Relaxed structures from a DFT study of IrH(PF3)3 adsorbed on Al/Ir-terminated IrAl(110)

They can include metastable forms and reference structures, such as a clean host or a free molecule. Learned potentials proposed many of the starting structures, and made any amorphous part.

A slab (Al56F9HIr57P3), relaxed in rev-vdW-DF2 with the first 56 atoms held:
126
Lattice="14.7277 0 0 -4.9092 12.1497 0 0 0 25" pbc="T T F"
Al 3.682 0 6
Al 11.046 0 6
Ir 1.227 0.868 6
Ir 8.591 0.868 6
Al 6.137 1.736 6
Al 13.5 1.736 6
Ir 3.682 2.603 6
Ir 11.046 2.603 6
Al 1.227 3.471 6
Al 8.591 3.471 6
Ir -1.227 4.339 6
Ir 6.137 4.339 6
Al 3.682 5.207 6
Al 11.046 5.207 6
Ir 1.227 6.075 6
Ir 8.591 6.075 6
Al -1.227 6.943 6
Al 6.137 6.943 6
Ir 3.682 7.811 6
Ir 11.046 7.811 6
Al 1.227 8.678 6
Al 8.591 8.678 6
Ir -1.227 9.546 6
Ir 6.137 9.546 6
Al -3.682 10.414 6
Al 3.682 10.414 6
Ir 1.227 11.282 6
Ir 8.591 11.282 6
Al 0 0 8.126
Al 7.364 0 8.126
Ir 4.909 0.868 8.126
Ir 12.273 0.868 8.126
Al 2.455 1.736 8.126
Al 9.819 1.736 8.126
Ir 0 2.603 8.126
Ir 7.364 2.603 8.126
Al 4.909 3.471 8.126
Al 12.273 3.471 8.126
Ir 2.455 4.339 8.126
Ir 9.819 4.339 8.126
Al 0 5.207 8.126
Al 7.364 5.207 8.126
Ir -2.455 6.075 8.126
Ir 4.909 6.075 8.126
Al 2.455 6.943 8.126
Al 9.819 6.943 8.126
Ir 0 7.811 8.126
Ir 7.364 7.811 8.126
Al -2.455 8.678 8.126
Al 4.909 8.678 8.126
Ir 2.455 9.546 8.126
Ir 9.819 9.546 8.126
Al 0 10.414 8.126
Al 7.364 10.414 8.126
Ir -2.455 11.282 8.126
Ir 4.909 11.282 8.126
Ir 1.236 0.856 10.232
Ir 8.591 0.867 10.193
Al 6.154 1.744 10.249
Ir 3.684 2.606 10.2
Ir 11.05 2.6 10.196
Ir -1.203 4.306 10.219
Ir 6.138 4.34 10.194
Ir 1.229 6.073 10.195
Ir 8.596 6.067 10.194
Ir 3.679 7.818 10.194
Ir 11.049 7.81 10.195
Ir 6.136 9.545 10.194
Ir -1.252 9.579 10.232
Ir 1.222 11.282 10.194
Ir 8.59 11.278 10.2
Al 3.686 0.007 10.286
Al 13.493 1.723 10.276
Al 1.241 3.476 10.276
Al 8.597 3.469 10.262
Al 3.695 5.222 10.256
Al 11.054 5.202 10.266
Al -1.225 6.938 10.263
Al 6.137 6.942 10.259
Al 1.222 8.679 10.265
Al 8.577 8.66 10.251
Al -3.69 10.411 10.286
Al 3.677 10.416 10.262
Al 6.123 12.141 10.254
Ir 4.979 0.894 12.248
Ir 9.772 9.485 12.247
Ir 12.213 0.846 12.256
Ir -0.019 2.631 12.335
Ir 7.38 2.615 12.27
Ir 9.819 4.328 12.271
Ir 2.494 4.392 12.255
Ir -2.457 6.077 12.269
Ir 4.925 6.098 12.271
Ir -0.002 7.811 12.267
Ir 7.348 7.788 12.271
Ir 2.454 9.554 12.271
Ir 4.896 11.272 12.269
Al 2.536 1.801 12.422
Ir -2.448 11.271 12.4
Al 9.73 12.092 12.422
Al 7.394 0.007 12.527
Al 9.794 1.73 12.527
Al 4.954 3.513 12.499
Al 12.264 3.471 12.502
Al 0.001 5.217 12.5
Al 7.366 5.203 12.533
Al 9.802 6.905 12.519
Al 2.467 6.975 12.517
Al -2.459 8.657 12.49
Al 4.907 8.682 12.533
Al 0.021 10.413 12.487
Al 7.317 10.375 12.499
H 0.193 2.335 14.032
Ir 1.261 0.817 14.433
P -2.34 11.109 14.866
F -2.794 9.556 14.977
F -0.727 11.031 14.991
F 12.909 0.916 15.623
F 2.204 3.753 15.617
P 14.299 0.185 15.752
P 2.42 2.197 15.753
F 3.999 2.179 15.775
F 8.873 10.844 15.766
F -2.417 11.196 16.497
F 14.486 0.353 17.303
F 2.191 2.084 17.304

A slab (Al56F9HIr57P3), relaxed in rev-vdW-DF2 with the first 56 atoms held:
126
Lattice="14.7277 0 0 -4.9092 12.1497 0 0 0 25" pbc="T T F"
Al 3.682 0 6
Al 11.046 0 6
Ir 1.227 0.868 6
Ir 8.591 0.868 6
Al 6.137 1.736 6
Al 13.5 1.736 6
Ir 3.682 2.603 6
Ir 11.046 2.603 6
Al 1.227 3.471 6
Al 8.591 3.471 6
Ir -1.227 4.339 6
Ir 6.137 4.339 6
Al 3.682 5.207 6
Al 11.046 5.207 6
Ir 1.227 6.075 6
Ir 8.591 6.075 6
Al -1.227 6.943 6
Al 6.137 6.943 6
Ir 3.682 7.811 6
Ir 11.046 7.811 6
Al 1.227 8.678 6
Al 8.591 8.678 6
Ir -1.227 9.546 6
Ir 6.137 9.546 6
Al -3.682 10.414 6
Al 3.682 10.414 6
Ir 1.227 11.282 6
Ir 8.591 11.282 6
Al 0 0 8.126
Al 7.364 0 8.126
Ir 4.909 0.868 8.126
Ir 12.273 0.868 8.126
Al 2.455 1.736 8.126
Al 9.819 1.736 8.126
Ir 0 2.603 8.126
Ir 7.364 2.603 8.126
Al 4.909 3.471 8.126
Al 12.273 3.471 8.126
Ir 2.455 4.339 8.126
Ir 9.819 4.339 8.126
Al 0 5.207 8.126
Al 7.364 5.207 8.126
Ir -2.455 6.075 8.126
Ir 4.909 6.075 8.126
Al 2.455 6.943 8.126
Al 9.819 6.943 8.126
Ir 0 7.811 8.126
Ir 7.364 7.811 8.126
Al -2.455 8.678 8.126
Al 4.909 8.678 8.126
Ir 2.455 9.546 8.126
Ir 9.819 9.546 8.126
Al 0 10.414 8.126
Al 7.364 10.414 8.126
Ir -2.455 11.282 8.126
Ir 4.909 11.282 8.126
Ir 1.229 0.868 10.194
Ir 8.573 0.883 10.204
Ir 3.683 2.599 10.196
Ir 11.047 2.62 10.197
Ir -1.227 4.34 10.197
Ir 6.162 4.318 10.226
Ir 1.23 6.071 10.194
Ir 8.597 6.057 10.219
Ir 3.677 7.815 10.189
Ir 11.051 7.806 10.194
Ir -1.226 9.543 10.194
Ir 6.135 9.546 10.186
Ir 1.224 11.28 10.198
Ir 8.595 11.278 10.191
Al 6.129 1.731 10.283
Al 13.504 1.736 10.259
Al 1.227 3.47 10.269
Al 8.605 3.482 10.301
Al 3.686 5.203 10.254
Al 11.044 5.204 10.285
Al -1.223 6.941 10.263
Al 6.137 6.936 10.267
Al 1.228 8.676 10.27
Al 8.594 8.677 10.253
Al -3.679 10.414 10.268
Al 3.679 10.414 10.259
Al -1.231 12.145 10.26
Al 6.137 12.147 10.263
Ir 4.886 0.846 12.273
Ir 12.304 0.854 12.26
Ir -0.003 2.596 12.271
Ir 2.461 4.339 12.269
Ir -2.439 6.081 12.272
Ir 4.884 6.066 12.255
Ir 0.001 7.801 12.271
Ir 7.383 7.821 12.252
Ir 2.46 9.545 12.274
Ir 9.82 9.54 12.266
Ir -2.448 11.281 12.272
Ir 4.905 11.259 12.261
Al 9.871 1.678 12.435
Ir 7.42 2.574 12.362
Ir 9.836 4.27 12.364
Al 2.441 1.736 12.511
Al 4.916 3.458 12.454
Al 12.283 3.468 12.505
Al 0.016 5.196 12.509
Al 2.446 6.944 12.513
Al 9.829 6.919 12.454
Al -2.451 8.688 12.505
Al 4.915 8.662 12.486
Al 0.001 10.392 12.511
Al 7.366 10.415 12.505
Al -4.892 12.136 12.516
Al 2.451 12.134 12.493
Al 7.322 5.25 12.624
H 7.829 2.358 14.019
Ir 8.251 4.06 14.751
F 9.704 7.019 15.245
F 10.337 1.474 15.475
F 5.033 3.792 15.511
P 8.532 6.036 15.66
F 7.36 7.082 15.738
P 9.911 2.965 15.818
F 11.354 3.606 15.882
P 6.512 3.528 16
F 6.329 2.017 16.4
F 8.865 6.004 17.201
F 9.722 2.764 17.376
F 6.374 4.167 17.432

A slab (Al56F9HIr57P3), relaxed in rev-vdW-DF2 with the first 56 atoms held:
126
Lattice="14.7277 0 0 -4.9092 12.1497 0 0 0 25" pbc="T T F"
Al 3.682 0 6
Al 11.046 0 6
Ir 1.227 0.868 6
Ir 8.591 0.868 6
Al 6.137 1.736 6
Al 13.5 1.736 6
Ir 3.682 2.603 6
Ir 11.046 2.603 6
Al 1.227 3.471 6
Al 8.591 3.471 6
Ir -1.227 4.339 6
Ir 6.137 4.339 6
Al 3.682 5.207 6
Al 11.046 5.207 6
Ir 1.227 6.075 6
Ir 8.591 6.075 6
Al -1.227 6.943 6
Al 6.137 6.943 6
Ir 3.682 7.811 6
Ir 11.046 7.811 6
Al 1.227 8.678 6
Al 8.591 8.678 6
Ir -1.227 9.546 6
Ir 6.137 9.546 6
Al -3.682 10.414 6
Al 3.682 10.414 6
Ir 1.227 11.282 6
Ir 8.591 11.282 6
Al 0 0 8.126
Al 7.364 0 8.126
Ir 4.909 0.868 8.126
Ir 12.273 0.868 8.126
Al 2.455 1.736 8.126
Al 9.819 1.736 8.126
Ir 0 2.603 8.126
Ir 7.364 2.603 8.126
Al 4.909 3.471 8.126
Al 12.273 3.471 8.126
Ir 2.455 4.339 8.126
Ir 9.819 4.339 8.126
Al 0 5.207 8.126
Al 7.364 5.207 8.126
Ir -2.455 6.075 8.126
Ir 4.909 6.075 8.126
Al 2.455 6.943 8.126
Al 9.819 6.943 8.126
Ir 0 7.811 8.126
Ir 7.364 7.811 8.126
Al -2.455 8.678 8.126
Al 4.909 8.678 8.126
Ir 2.455 9.546 8.126
Ir 9.819 9.546 8.126
Al 0 10.414 8.126
Al 7.364 10.414 8.126
Ir -2.455 11.282 8.126
Ir 4.909 11.282 8.126
Ir 1.229 0.868 10.197
Ir 8.617 0.851 10.22
Ir 3.687 2.598 10.195
Ir 11.055 2.584 10.216
Ir -1.222 4.337 10.194
Ir 6.136 4.341 10.193
Ir 1.229 6.071 10.194
Ir 8.589 6.076 10.189
Ir 3.679 7.806 10.197
Ir 11.048 7.808 10.193
Ir -1.228 9.547 10.194
Ir 6.118 9.565 10.203
Ir 1.226 11.278 10.194
Ir 8.588 11.298 10.2
Al 11.055 0.01 10.295
Al 6.144 1.734 10.261
Al 13.502 1.734 10.274
Al 1.235 3.47 10.261
Al 8.595 3.466 10.268
Al 3.684 5.202 10.266
Al 11.047 5.205 10.258
Al -1.226 6.944 10.266
Al 6.135 6.945 10.265
Al 1.221 8.672 10.26
Al 8.587 8.68 10.265
Al -3.682 10.413 10.262
Al 3.671 10.405 10.27
Al -1.228 12.148 10.267
Ir 4.912 0.863 12.27
Ir 0.013 2.607 12.262
Ir 7.371 2.585 12.264
Ir 2.462 4.33 12.27
Ir 9.835 4.338 12.258
Ir -2.45 6.075 12.267
Ir 4.911 6.063 12.274
Ir 0.002 7.807 12.272
Ir 7.367 7.799 12.268
Ir 2.431 9.523 12.265
Ir 9.834 9.536 12.265
Ir 4.936 11.21 12.344
Ir -2.457 11.274 12.271
Ir 12.289 0.817 12.352
Al 2.453 12.141 12.441
Al 2.468 1.727 12.506
Al 4.917 3.463 12.51
Al 12.276 3.47 12.453
Al 0.01 5.216 12.501
Al 7.371 5.195 12.485
Al 2.453 6.922 12.512
Al 9.823 6.938 12.505
Al 4.909 8.642 12.496
Al -2.447 8.669 12.515
Al -0.014 10.408 12.508
Al 7.401 10.381 12.49
Al -4.899 12.138 12.498
Al 9.817 1.774 12.67
H 4.649 11.328 14.052
Ir 10.775 0.382 14.754
F 12.415 3.276 15.158
P 12.306 1.74 15.544
F 7.589 0.712 15.569
F 13.834 1.367 15.562
F 5.8 9.387 15.822
P 9.069 1.146 15.917
F 8.057 10.185 15.873
P 6.581 10.755 15.947
F 8.838 2.697 16.073
F 12.171 1.988 17.1
F 9.029 0.792 17.453
F 6.513 10.903 17.516
